Relaxed structures from a DFT study of CCHCO adsorbed on Mo(110)

They can include metastable forms and reference structures, such as a clean host or a free molecule. Learned potentials proposed many of the starting structures, and made any amorphous part.

A slab (C3HMo64O), relaxed in rev-vdW-DF2 with the first 32 atoms held:
69
Lattice="10.9074 0 0 -3.6358 10.2836 0 0 0 22.5" pbc="T T F"
Mo 0 0 6
Mo 2.727 0 6
Mo 5.454 0 6
Mo 8.181 0 6
Mo -0.909 2.571 6
Mo 1.818 2.571 6
Mo 4.545 2.571 6
Mo 7.272 2.571 6
Mo -1.818 5.142 6
Mo 0.909 5.142 6
Mo 3.636 5.142 6
Mo 6.363 5.142 6
Mo -2.727 7.713 6
Mo 0 7.713 6
Mo 2.727 7.713 6
Mo 5.454 7.713 6
Mo 0.909 1.285 8.226
Mo 3.636 1.285 8.226
Mo 6.363 1.285 8.226
Mo 9.089 1.285 8.226
Mo 0 3.856 8.226
Mo 2.727 3.856 8.226
Mo 5.454 3.856 8.226
Mo 8.181 3.856 8.226
Mo -0.909 6.427 8.226
Mo 1.818 6.427 8.226
Mo 4.545 6.427 8.226
Mo 7.272 6.427 8.226
Mo -1.818 8.998 8.226
Mo 0.909 8.998 8.226
Mo 3.636 8.998 8.226
Mo 6.363 8.998 8.226
Mo -1.8 5.171 10.435
Mo 2.722 7.669 10.415
Mo 1.802 10.239 10.428
Mo 2.721 0.003 10.46
Mo 8.166 0.008 10.473
Mo 10.891 0.013 10.482
Mo -0.906 2.584 10.459
Mo 1.823 2.573 10.463
Mo 4.55 2.566 10.476
Mo 7.281 2.583 10.48
Mo 0.914 5.133 10.464
Mo 3.657 5.123 10.468
Mo 6.372 5.133 10.488
Mo -0.005 7.714 10.466
Mo 5.445 7.716 10.465
Mo 8.17 7.729 10.47
Mo 0.919 1.298 12.61
Mo 3.632 1.296 12.616
Mo 6.283 1.278 12.612
Mo 2.778 3.844 12.614
Mo -0.019 3.858 12.6
Mo 8.22 3.876 12.647
Mo -0.897 6.423 12.584
Mo 1.837 6.432 12.578
Mo 4.577 6.425 12.622
Mo 7.281 6.497 12.579
Mo 3.645 8.948 12.645
Mo -1.821 9.024 12.611
Mo 0.91 8.983 12.577
Mo 6.394 9.003 12.642
Mo 9.126 1.309 12.692
Mo 5.432 3.945 12.748
C 7.71 0.167 13.916
C 7.368 2.512 14.081
O 6.902 3.738 14.422
C 7.276 1.258 14.743
H 6.808 1.138 15.73

A slab (C3HMo64O), relaxed in rev-vdW-DF2 with the first 32 atoms held:
69
Lattice="10.9074 0 0 -3.6358 10.2836 0 0 0 22.5" pbc="T T F"
Mo 0 0 6
Mo 2.727 0 6
Mo 5.454 0 6
Mo 8.181 0 6
Mo -0.909 2.571 6
Mo 1.818 2.571 6
Mo 4.545 2.571 6
Mo 7.272 2.571 6
Mo -1.818 5.142 6
Mo 0.909 5.142 6
Mo 3.636 5.142 6
Mo 6.363 5.142 6
Mo -2.727 7.713 6
Mo 0 7.713 6
Mo 2.727 7.713 6
Mo 5.454 7.713 6
Mo 0.909 1.285 8.226
Mo 3.636 1.285 8.226
Mo 6.363 1.285 8.226
Mo 9.089 1.285 8.226
Mo 0 3.856 8.226
Mo 2.727 3.856 8.226
Mo 5.454 3.856 8.226
Mo 8.181 3.856 8.226
Mo -0.909 6.427 8.226
Mo 1.818 6.427 8.226
Mo 4.545 6.427 8.226
Mo 7.272 6.427 8.226
Mo -1.818 8.998 8.226
Mo 0.909 8.998 8.226
Mo 3.636 8.998 8.226
Mo 6.363 8.998 8.226
Mo 1.802 2.541 10.432
Mo 7.261 2.577 10.449
Mo 3.621 5.115 10.438
Mo 6.38 5.13 10.443
Mo 2.729 0.001 10.462
Mo 8.193 0.008 10.47
Mo 4.53 2.572 10.481
Mo 9.995 2.575 10.475
Mo -1.811 5.145 10.453
Mo 0.909 5.134 10.486
Mo -2.73 7.727 10.465
Mo -0.005 7.72 10.456
Mo 2.735 7.7 10.475
Mo 5.463 7.746 10.455
Mo -3.627 10.28 10.469
Mo 1.823 10.278 10.472
Mo 4.66 6.345 12.539
Mo 0.929 1.286 12.604
Mo 3.621 1.323 12.613
Mo 6.335 1.329 12.622
Mo 9.087 1.319 12.55
Mo 5.535 3.789 12.639
Mo 0.017 3.864 12.593
Mo 8.168 3.876 12.623
Mo -0.918 6.442 12.607
Mo 7.324 6.394 12.6
Mo 1.764 6.457 12.626
Mo -1.856 9.002 12.611
Mo 0.903 9.004 12.603
Mo 2.75 3.911 12.715
Mo 6.358 8.909 12.71
Mo 3.576 9.062 12.703
C 3.255 5.476 13.961
C 4.142 7.7 14.188
O 4.916 8.767 14.459
C 3.993 6.416 14.77
H 4.583 6.122 15.649

A slab (C3HMo64O), relaxed in rev-vdW-DF2 with the first 32 atoms held:
69
Lattice="10.9074 0 0 -3.6358 10.2836 0 0 0 22.5" pbc="T T F"
Mo 0 0 6
Mo 2.727 0 6
Mo 5.454 0 6
Mo 8.181 0 6
Mo -0.909 2.571 6
Mo 1.818 2.571 6
Mo 4.545 2.571 6
Mo 7.272 2.571 6
Mo -1.818 5.142 6
Mo 0.909 5.142 6
Mo 3.636 5.142 6
Mo 6.363 5.142 6
Mo -2.727 7.713 6
Mo 0 7.713 6
Mo 2.727 7.713 6
Mo 5.454 7.713 6
Mo 0.909 1.285 8.226
Mo 3.636 1.285 8.226
Mo 6.363 1.285 8.226
Mo 9.089 1.285 8.226
Mo 0 3.856 8.226
Mo 2.727 3.856 8.226
Mo 5.454 3.856 8.226
Mo 8.181 3.856 8.226
Mo -0.909 6.427 8.226
Mo 1.818 6.427 8.226
Mo 4.545 6.427 8.226
Mo 7.272 6.427 8.226
Mo -1.818 8.998 8.226
Mo 0.909 8.998 8.226
Mo 3.636 8.998 8.226
Mo 6.363 8.998 8.226
Mo 0.002 0.041 10.437
Mo -0.894 2.596 10.433
Mo 3.62 5.111 10.447
Mo 2.699 7.668 10.424
Mo 2.729 0.001 10.462
Mo 5.451 0.003 10.462
Mo 8.193 0.016 10.46
Mo 1.826 2.568 10.472
Mo 4.567 2.553 10.479
Mo 7.289 2.555 10.489
Mo 0.899 5.135 10.462
Mo 6.352 5.142 10.486
Mo 9.077 5.147 10.467
Mo -0.013 7.711 10.454
Mo 5.437 7.701 10.466
Mo 8.168 7.723 10.473
Mo 3.487 8.964 12.539
Mo 0.879 1.295 12.581
Mo 3.692 1.278 12.598
Mo -0.008 3.849 12.595
Mo 5.492 3.842 12.6
Mo 2.732 3.885 12.591
Mo 8.19 3.873 12.613
Mo -0.936 6.433 12.61
Mo 1.825 6.425 12.58
Mo -1.807 9.003 12.592
Mo 0.862 8.995 12.623
Mo 6.386 8.993 12.609
Mo 6.386 1.291 12.731
Mo 9.117 1.301 12.69
Mo 7.309 6.403 12.722
Mo 4.561 6.452 12.698
C 5.855 7.451 13.989
C 4.732 9.583 14.105
O 8.099 0.624 14.395
C 5.644 8.678 14.745
H 6.221 8.941 15.642

A slab (C3HMo64O), relaxed in rev-vdW-DF2 with the first 32 atoms held:
69
Lattice="10.9074 0 0 -3.6358 10.2836 0 0 0 22.5" pbc="T T F"
Mo 0 0 6
Mo 2.727 0 6
Mo 5.454 0 6
Mo 8.181 0 6
Mo -0.909 2.571 6
Mo 1.818 2.571 6
Mo 4.545 2.571 6
Mo 7.272 2.571 6
Mo -1.818 5.142 6
Mo 0.909 5.142 6
Mo 3.636 5.142 6
Mo 6.363 5.142 6
Mo -2.727 7.713 6
Mo 0 7.713 6
Mo 2.727 7.713 6
Mo 5.454 7.713 6
Mo 0.909 1.285 8.226
Mo 3.636 1.285 8.226
Mo 6.363 1.285 8.226
Mo 9.089 1.285 8.226
Mo 0 3.856 8.226
Mo 2.727 3.856 8.226
Mo 5.454 3.856 8.226
Mo 8.181 3.856 8.226
Mo -0.909 6.427 8.226
Mo 1.818 6.427 8.226
Mo 4.545 6.427 8.226
Mo 7.272 6.427 8.226
Mo -1.818 8.998 8.226
Mo 0.909 8.998 8.226
Mo 3.636 8.998 8.226
Mo 6.363 8.998 8.226
Mo 0.018 0.031 10.435
Mo 4.54 2.527 10.414
Mo 3.619 5.097 10.428
Mo 1.813 2.572 10.466
Mo 7.263 2.574 10.466
Mo 9.987 2.588 10.471
Mo 0.903 5.145 10.46
Mo 6.349 5.148 10.472
Mo 9.073 5.155 10.482
Mo -2.724 7.727 10.458
Mo 0.004 7.715 10.463
Mo 2.732 7.709 10.476
Mo 5.463 7.724 10.48
Mo -0.903 10.276 10.463
Mo 1.84 10.265 10.468
Mo 4.555 10.275 10.488
Mo 0.922 1.281 12.584
Mo 3.655 1.291 12.578
Mo 6.394 1.284 12.623
Mo 9.099 1.357 12.579
Mo 2.729 3.841 12.577
Mo 5.462 3.806 12.643
Mo -0.003 3.883 12.611
Mo 8.211 3.863 12.643
Mo -0.898 6.439 12.611
Mo 1.815 6.439 12.616
Mo 4.467 6.42 12.611
Mo -1.837 9 12.599
Mo 0.959 8.986 12.614
Mo 6.402 9.017 12.646
Mo 7.31 6.451 12.69
Mo 3.615 9.087 12.749
C 5.897 5.31 13.915
C 5.552 7.656 14.082
O 5.085 8.88 14.424
C 5.459 6.401 14.742
H 4.988 6.279 15.727
